Relaxed structures: In0.5Ga0.5As/AlP on Al0.5Ga0.5As(001)

Each layer is strained to the substrate's lattice, and an alloy is one quasirandom cell.

Bulk In0.5Ga0.5As, strained in its (001) plane (16 As, 8 Ga and 8 In atoms), relaxed in r2SCAN+rVV10:
32
Lattice="8.0016 0 0 0 8.0016 0 0 0 12.1449" pbc="T T T"
Ga 4.032 4.031 0.703
Ga 7.962 4.041 0.694
Ga 4.042 7.963 0.711
In 7.966 7.968 0.708
As 1.995 4.004 2.041
As 2.109 0.005 2.157
As 5.997 4.099 2.162
As 5.896 7.898 2.279
In 2.046 2.044 3.74
In 5.963 2.035 3.748
In 2.037 5.965 3.735
Ga 5.959 5.959 3.738
As 7.895 6 5.187
As 0.007 1.993 5.313
As 4.103 5.899 5.314
As 4.002 2.107 5.44
Ga 4.043 4.043 6.889
In 7.967 4.039 6.878
In 4.037 7.966 6.892
In 7.958 7.956 6.886
As 2.104 4.106 8.348
As 5.903 4.005 8.465
As 1.995 7.894 8.469
As 5.998 0.006 8.586
In 2.034 2.036 9.919
Ga 5.962 2.041 9.935
Ga 2.039 5.96 9.914
Ga 5.971 5.97 9.923
As 0.004 5.901 11.275
As 7.897 2.105 11.387
As 4.006 5.996 11.385
As 4.101 1.997 11.496

A superlattice of the two layers (24 Al, 24 As, 12 Ga, 12 In and 24 P atoms), relaxed in r2SCAN:
96
Lattice="8.0016 0 0 0 8.0016 0 0 0 33.99" pbc="T T T"
Ga 4.016 4.014 0.685
Ga 7.979 4.02 0.684
Ga 4.023 7.98 0.7
In 7.979 7.992 0.743
As 1.999 4.003 2.052
As 5.995 4.072 2.135
As 2.119 0.006 2.183
As 5.881 7.915 2.269
In 2.037 5.962 3.744
Ga 5.954 5.952 3.706
In 2.051 2.049 3.752
In 5.961 2.035 3.756
As 7.883 5.995 5.176
As 0.007 1.991 5.317
As 4.112 5.896 5.308
As 4.005 2.11 5.45
Ga 4.046 4.048 6.893
In 7.966 4.039 6.878
In 7.952 7.949 6.885
In 4.037 7.963 6.891
As 2.105 4.108 8.348
As 5.903 4.007 8.468
As 1.994 7.891 8.469
As 5.995 0.007 8.589
In 2.033 2.036 9.92
Ga 5.958 2.044 9.938
Ga 2.042 5.959 9.918
Ga 5.97 5.97 9.926
As 0.003 5.895 11.272
As 7.895 2.115 11.386
As 4.008 5.993 11.395
As 4.1 2 11.508
Ga 7.958 4.046 12.849
In 7.967 7.969 12.83
Ga 4.032 4.033 12.87
Ga 4.045 7.96 12.866
As 1.989 4.009 14.203
As 2.092 0.001 14.286
As 6 4.113 14.335
As 5.919 7.888 14.417
In 2.018 2.029 15.875
In 5.988 2.021 15.883
In 2.012 5.981 15.884
Ga 5.983 5.979 15.919
As 7.915 5.997 17.418
As 0.004 2.003 17.501
As 4 2.015 17.535
As 4.081 5.984 17.451
Al 4.014 4.019 18.897
Al 7.987 4.018 18.865
Al 4.014 7.984 18.867
Al 7.987 7.984 18.857
P 1.992 4.021 20.181
P 6.01 4.006 20.212
P 1.997 7.98 20.167
P 6.004 7.996 20.198
Al 1.997 1.998 21.479
Al 6.005 1.998 21.509
Al 1.997 6.003 21.514
Al 6.005 6.003 21.521
P 0.008 1.998 22.813
P 3.993 1.999 22.808
P 0.002 6.003 22.83
P 3.999 6.002 22.824
Al 0.003 0.003 24.134
Al 3.999 0.003 24.132
Al 0.003 3.998 24.134
Al 3.999 3.998 24.131
P 2 0.001 25.446
P 6.003 0.002 25.443
P 2.001 4 25.449
P 6.002 3.999 25.446
Al 1.999 1.998 26.76
Al 6.004 1.998 26.761
Al 1.999 6.004 26.759
Al 6.004 6.004 26.76
P 0.002 1.999 28.078
P 4 1.992 28.066
P 0.003 6.003 28.081
P 4 6.009 28.069
Al 0.004 0.002 29.4
Al 3.999 0.002 29.396
Al 0.004 3.999 29.393
Al 3.999 3.998 29.363
P 2.002 0.007 30.726
P 6.001 0.003 30.71
P 2.02 3.993 30.694
P 5.985 3.998 30.677
Al 2.017 2.015 32.043
Al 5.988 2.016 32.01
Al 2.015 5.986 32.009
Al 5.988 5.986 31.997
P 7.984 2.088 33.298
P 7.997 5.918 33.267
P 4.007 6.001 33.335
P 4.022 1.996 33.366
